Relaxed point defects in CsTlGa2S4 (C2/c)

Each is one defect in a periodic cell, named by the atoms that it adds and removes. Nearby atoms may have rearranged, and its site needn't be the most stable one. Unless it was free, the lattice is the bulk crystal's, which may come from another functional.

Tl in place of one S atom (Cs8Ga16S31Tl9, charge -2, atomic moments summing to 0.3 μB), loosely relaxed in r2SCAN:
64
Lattice="0 -10.4428 0 -10.4465 0 0.0258 2.6593 0 -16.2705" pbc="T T T"
S -3.392 -8.348 -14.917
S -0.696 -5.837 -14.864
S 1.898 -3.147 -14.928
S -5.906 -0.627 -14.8
Cs 1.967 -8.444 -14.702
Cs -3.335 -3.25 -14.724
Tl -0.465 -0.794 -14.259
Tl -5.703 -6.047 -14.177
Ga 0.668 -4.506 -13.589
Ga -4.539 -9.753 -13.519
Ga -2.013 -7.175 -13.526
Ga -7.203 -1.961 -13.455
S -3.15 -0.672 -12.362
S -0.641 -8.451 -12.253
S 1.928 -5.899 -12.304
S -0.701 -3.211 -12.28
S -5.911 -8.458 -12.205
S -3.283 -5.813 -12.186
S -5.863 -3.319 -12.228
S 1.974 -0.598 -12.157
Ga -1.983 -9.762 -10.952
Ga -4.541 -7.201 -10.869
Ga -7.235 -4.564 -10.932
Ga 0.665 -1.96 -10.896
Tl -0.578 -5.643 -10.365
Tl -5.778 -0.398 -10.103
Cs -8.695 -8.295 -9.772
Cs -3.324 -3.199 -9.718
S -5.909 -5.876 -9.583
S -0.689 -0.653 -9.599
S -3.289 -8.542 -9.526
S -8.643 -3.42 -9.542
Tl -7.234 -10.378 -7.368
S 0.394 -7.332 -6.786
Tl -6.636 -3.396 -6.663
S -1.969 -4.72 -6.62
S -4.114 -1.929 -6.618
Cs -4.706 -7.165 -6.465
Cs 0.353 -2.152 -6.474
Tl -1.783 -9.569 -5.853
Ga -8.506 -8.699 -5.643
Ga -5.6 -0.5 -5.394
Ga -0.607 -5.999 -5.317
Ga -3.119 -3.345 -5.215
S -7.203 -7.37 -4.133
S 0.628 -9.905 -4.05
S -4.464 -4.672 -3.96
S -9.769 -4.648 -3.995
S -6.98 -1.946 -4.039
S -1.93 -7.24 -3.9
S -4.344 -9.797 -3.841
S -1.799 -2.135 -3.791
Ga -8.418 -6.02 -2.794
Ga -5.771 -3.296 -2.698
Ga -0.533 -8.561 -2.638
Ga -3.166 -0.777 -2.56
Tl -7.21 -9.74 -2.348
Tl -1.886 -4.631 -2.075
Cs -4.573 -7.238 -1.572
Cs -9.582 -2.057 -1.58
S -7.115 -4.685 -1.419
S -9.63 -7.283 -1.293
S -1.815 -9.898 -1.245
S -4.477 -2.075 -1.225
